Relaxed surfaces of SmMo2Fe10 (Immm)

Miller indices refer to the conventional cell with roughly a = 4.8 Å, b = 8.6 Å, c = 8.6 Å. A slab's termination, or an adsorbate's site, needn't be the most stable one. Unless it was free, the lattice is the bulk crystal's, which may come from another functional.

A (011) slab (20 Fe, 4 Mo and 2 Sm atoms, net moment 49 μB), relaxed in r2SCAN with the first 11 atoms held:
26
Lattice="4.8468 0 0 2.4234 6.0826 0 0 0 26.3712" pbc="T T F"
Fe 3.635 6.062 10.771
Fe 6.058 6.062 10.771
Mo 2.423 3.856 11.601
Fe 4.847 2.147 11.651
Fe 4.847 4.659 12.398
Fe 2.423 1.245 12.559
Sm 0 0 13.812
Fe 1.212 3.041 13.812
Fe 3.635 3.041 13.812
Fe 4.847 4.838 15.066
Fe 2.423 1.424 15.226
Fe 3.643 3.048 7.794
Fe 6.05 3.048 7.794
Sm 4.847 6.036 7.766
Fe 4.847 1.346 9.122
Fe 2.423 4.791 9.051
Mo 2.423 2.175 9.929
Fe 4.847 3.898 9.882
Mo 4.847 2.295 16.01
Fe 2.423 3.908 15.989
Fe 1.198 0.005 16.851
Fe 3.649 0.005 16.851
Fe 2.423 2.113 17.729
Mo 4.847 3.845 17.725
Fe 2.423 4.598 18.417
Fe 4.847 1.346 18.55

A (001) slab (30 Fe, 6 Mo and 3 Sm atoms, net moment 71.4 μB), relaxed in r2SCAN with the first 13 atoms held:
39
Lattice="4.8468 0 0 0 8.5722 0 0 0 27.2306" pbc="T T F"
Mo 2.423 4.286 12.046
Fe 2.423 0 12.875
Fe 1.212 2.143 13.027
Fe 3.635 2.143 13.027
Fe 1.212 6.429 13.027
Fe 3.635 6.429 13.027
Fe 0 4.286 13.178
Mo 0 0 14.007
Fe 2.423 1.24 15.185
Fe 0 2.519 15.185
Sm 2.423 4.286 15.185
Fe 0 6.053 15.185
Fe 2.423 7.333 15.185
Mo 0 0 7.773
Fe 0 4.286 8.617
Fe 1.179 2.049 8.768
Fe 3.668 2.049 8.768
Fe 1.179 6.523 8.768
Fe 3.668 6.523 8.768
Fe 2.423 0 9.016
Mo 2.423 4.286 9.595
Sm 0 0 10.916
Fe 2.423 1.826 10.883
Fe 0 3.05 10.864
Fe 0 5.522 10.864
Fe 2.423 6.746 10.883
Mo 0 0 16.356
Fe 0 4.286 17.183
Fe 1.218 2.159 17.321
Fe 3.629 2.159 17.321
Fe 1.218 6.413 17.321
Fe 3.629 6.413 17.321
Fe 2.423 0 17.528
Mo 2.423 4.286 18.516
Sm 0 0 19.43
Fe 2.423 1.916 19.352
Fe 0 3.1 19.365
Fe 0 5.473 19.365
Fe 2.423 6.656 19.352

A (101) slab (30 Fe, 6 Mo and 3 Sm atoms, net moment 74.2 μB), relaxed in r2SCAN with the first 13 atoms held:
39
Lattice="6.5476 0 0 -0.9361 6.4803 0 0 0 27.0078" pbc="T T F"
Fe 4.328 1.922 11.956
Mo 1.133 4.689 12.362
Fe 2.377 0.777 12.939
Fe 0.26 2.112 12.939
Fe 5.183 4.017 12.939
Fe 3.558 5.921 12.939
Mo 2.685 3.345 13.515
Fe -0.51 6.112 13.921
Fe 1.48 1.553 15.052
Sm 4.754 1.553 15.052
Fe 0.2 3.857 15.052
Fe 4.286 4.794 15.052
Fe 1.823 5.731 15.052
Fe 6.221 0.283 7.805
Mo 2.867 3.187 8.297
Fe 2.068 0.53 8.69
Fe 0.44 2.368 8.735
Fe 5.383 4.358 8.69
Fe 3.331 5.706 8.735
Mo 4.421 1.842 9.297
Fe 1.224 4.61 9.591
Sm 6.539 0.007 10.826
Fe 1.994 2.307 10.83
Fe -0.463 3.247 10.808
Fe 3.614 4.177 10.83
Fe 2.332 6.474 10.808
Fe 2.53 3.479 16.199
Mo -0.618 6.205 16.535
Fe 2.737 1.067 17.191
Fe 0.57 2.354 17.153
Fe 4.947 3.619 17.191
Fe 3.363 5.579 17.153
Mo 0.875 4.912 17.81
Fe 5.182 1.182 18.154
Fe 0.972 0.782 19.048
Fe 4.976 5.406 19.048
Fe -0.313 3.083 19.274
Sm 2.904 3.155 19.35
Fe 2.516 6.35 19.274

A (010) slab (30 Fe, 6 Mo and 3 Sm atoms, net moment 73.4 μB), relaxed in r2SCAN with the first 13 atoms held:
39
Lattice="4.8468 0 0 0 8.6318 0 0 0 27.0788" pbc="T T F"
Mo 2.423 1.177 12.016
Fe 0 2.309 12.016
Sm 2.423 4.316 12.016
Fe 0 6.323 12.016
Mo 2.423 7.455 12.016
Fe 0 0 13.256
Fe 0 4.316 13.783
Fe 1.212 2.158 14.159
Fe 3.635 2.158 14.159
Fe 1.212 6.474 14.159
Fe 3.635 6.474 14.159
Fe 2.423 0 14.535
Fe 2.423 4.316 15.063
Sm 0 0 7.731
Fe 2.423 2.004 7.753
Mo 0 3.175 7.825
Mo 0 5.456 7.825
Fe 2.423 6.627 7.753
Fe 2.423 4.316 8.816
Fe 2.423 0 9.558
Fe 1.217 2.159 9.871
Fe 3.63 2.159 9.871
Fe 1.217 6.472 9.871
Fe 3.63 6.472 9.871
Fe 0 4.316 10.265
Fe 0 0 10.771
Sm 0 0 16.268
Fe 2.423 2.017 16.311
Mo 0 3.134 16.311
Mo 0 5.498 16.311
Fe 2.423 6.615 16.311
Fe 2.423 4.316 17.59
Fe 2.423 0 18.009
Fe 1.185 2.082 18.442
Fe 3.662 2.082 18.442
Fe 1.185 6.55 18.442
Fe 3.662 6.55 18.442
Fe 0 4.316 18.777
Fe 0 0 19.244
